Relaxed crystal structures

Ca2FeReO6 (P21/c), relaxed in r2SCAN+U:
{"group": "P2_1/c", "cell": {"a": 5.416, "b": 5.641, "c": 9.308, "beta": 124.94}, "sites": [["Ca", "4e", 0.2326, 0.0593, 0.7464], ["Fe", "2a", 0, 0, 0], ["Re", "2d", 0.5, 0, 0.5], ["O", "4e", 0.162, 0.1895, 0.4519], ["O", "4e", 0.2736, 0.7215, 0.4515], ["O", "4e", 0.3489, 0.0299, 0.2543]]}

Bi2CoFeO6 (Cm), relaxed in r2SCAN+U:
{"group": "Cm", "cell": {"a": 7.536, "b": 7.419, "c": 5.965, "beta": 126.83}, "sites": [["Bi", "4b", 0, 0.2442, 0], ["Co", "2a", 0.4452, 0, 0.4309], ["Fe", "2a", 0.9342, 0, 0.423], ["O", "2a", 0.0995, 0, 0.806], ["O", "2a", 0.1222, 0, 0.2879], ["O", "2a", 0.6175, 0, 0.278], ["O", "2a", 0.6208, 0, 0.7988], ["O", "4b", 0.3657, 0.249, 0.2762]]}

Bi2FeAlO6 (Pc), relaxed in r2SCAN+U:
{"group": "Pc", "cell": {"a": 7.845, "b": 5.473, "c": 5.534, "beta": 90.83}, "sites": [["Fe", "2a", 0, 0.248, 0], ["Al", "2a", 0.5064, 0.249, 0.9952], ["Bi", "2a", 0.7201, 0.2503, 0.5473], ["Bi", "2a", 0.2311, 0.2523, 0.5572], ["O", "2a", 0.0539, 0.0201, 0.2568], ["O", "2a", 0.9978, 0.548, 0.1873], ["O", "2a", 0.7512, 0.2012, 0.958], ["O", "2a", 0.5479, 0.4858, 0.238], ["O", "2a", 0.4991, 0.9702, 0.1966], ["O", "2a", 0.2747, 0.3072, 0.9591]]}

Pb2FeNbO6 (Amm2), relaxed in r2SCAN+U:
{"group": "Amm2", "cell": {"a": 8.006, "b": 5.7, "c": 5.767}, "sites": [["Pb", "4c", 0.2202, 0, 0], ["Fe", "2a", 0, 0, 0.4576], ["Nb", "2b", 0.5, 0, 0.4746], ["O", "4c", 0.2566, 0, 0.4181], ["O", "4d", 0, 0.2388, 0.1765], ["O", "4e", 0.5, 0.2474, 0.181]]}

Pb2FeTaO6 (Amm2), relaxed in r2SCAN+U:
{"group": "Amm2", "cell": {"a": 8.059, "b": 5.667, "c": 5.712}, "sites": [["Pb", "4c", 0.2192, 0, 0], ["Fe", "2a", 0, 0, 0.4618], ["Ta", "2b", 0.5, 0, 0.4701], ["O", "4c", 0.2567, 0, 0.4271], ["O", "4d", 0, 0.2392, 0.1846], ["O", "4e", 0.5, 0.2465, 0.1886]]}

Pb2FeSbO6 (Amm2), relaxed in r2SCAN+U:
{"group": "Amm2", "cell": {"a": 16.528, "b": 5.609, "c": 5.627}, "sites": [["Pb", "2a", 0, 0, 0.005], ["Pb", "4c", 0.2222, 0, 0.9602], ["Pb", "2b", 0.5, 0, 0.9398], ["Fe", "4c", 0.1171, 0, 0.454], ["Sb", "4c", 0.3752, 0, 0.4376], ["O", "2a", 0, 0, 0.4289], ["O", "4c", 0.2603, 0, 0.4306], ["O", "2b", 0.5, 0, 0.4346], ["O", "8f", 0.1291, 0.2431, 0.188], ["O", "8f", 0.3883, 0.249, 0.1854]]}

Pb2FeNbO6 (Amm2), relaxed in r2SCAN+U:
{"group": "Amm2", "cell": {"a": 16.385, "b": 5.652, "c": 5.697}, "sites": [["Pb", "2a", 0, 0, 0.012], ["Pb", "4c", 0.2209, 0, 0.9647], ["Pb", "2b", 0.5, 0, 0.9921], ["Fe", "4c", 0.1183, 0, 0.4548], ["Nb", "4c", 0.3705, 0, 0.4608], ["O", "2a", 0, 0, 0.4265], ["O", "4c", 0.2574, 0, 0.4295], ["O", "2b", 0.5, 0, 0.4123], ["O", "8f", 0.1292, 0.2431, 0.1863], ["O", "8f", 0.381, 0.2453, 0.1759]]}

Pb2FeTaO6 (P4/mmm), relaxed in r2SCAN+U:
{"group": "P4/mmm", "cell": {"a": 3.972, "c": 16.51}, "sites": [["Pb", "1c", 0.5, 0.5, 0], ["Pb", "2h", 0.5, 0.5, 0.2203], ["Pb", "1d", 0.5, 0.5, 0.5], ["Fe", "2g", 0, 0, 0.1169], ["Ta", "2g", 0, 0, 0.3715], ["O", "1a", 0, 0, 0], ["O", "2g", 0, 0, 0.2583], ["O", "1b", 0, 0, 0.5], ["O", "4i", 0, 0.5, 0.1287], ["O", "4i", 0, 0.5, 0.3824]]}

Pb2FeTaO6 (R3m), relaxed in r2SCAN+U:
{"group": "R3m", "cell": {"a": 5.673, "c": 14.041}, "sites": [["Pb", "3a", 0, 0, 0.277], ["Pb", "3a", 0, 0, 0.7745], ["Fe", "3a", 0, 0, 0.0108], ["Ta", "3a", 0, 0, 0.5082], ["O", "9b", 0.1734, 0.8266, 0.08], ["O", "9b", 0.8357, 0.1643, 0.912]]}

Pb2FeTaO6 (R3m), relaxed in r2SCAN+U:
{"group": "R3m", "cell": {"a": 5.663, "c": 27.972}, "sites": [["Pb", "3a", 0, 0, 0.133], ["Pb", "3a", 0, 0, 0.3982], ["Pb", "3a", 0, 0, 0.657], ["Pb", "3a", 0, 0, 0.899], ["Fe", "3a", 0, 0, 0.018], ["Fe", "3a", 0, 0, 0.767], ["Ta", "3a", 0, 0, 0.2673], ["Ta", "3a", 0, 0, 0.5157], ["O", "9b", 0.8321, 0.1679, 0.0559], ["O", "9b", 0.8319, 0.1681, 0.3027], ["O", "9b", 0.8313, 0.1687, 0.5547], ["O", "9b", 0.8277, 0.1723, 0.8057]]}

Pb2FeTaO6 (C2), relaxed in r2SCAN+U:
{"group": "C2", "cell": {"a": 10.373, "b": 10.522, "c": 7.262, "beta": 133.88}, "sites": [["Pb", "4c", 0.0448, 0, 0.2845], ["Pb", "4c", 0.2435, 0.7353, 0.2286], ["Fe", "4c", 0.0005, 0.5061, 0.7464], ["Ta", "4c", 0.2477, 0.2597, 0.2408], ["O", "2a", 0, 0.19, 0], ["O", "2a", 0, 0.5826, 0], ["O", "2b", 0, 0.4523, 0.5], ["O", "2b", 0, 0.8256, 0.5], ["O", "4c", 0.184, 0.3786, 0.9888], ["O", "4c", 0.1858, 0.6371, 0.8815], ["O", "4c", 0.2012, 0.3857, 0.3967], ["O", "4c", 0.2081, 0.6315, 0.5094]]}
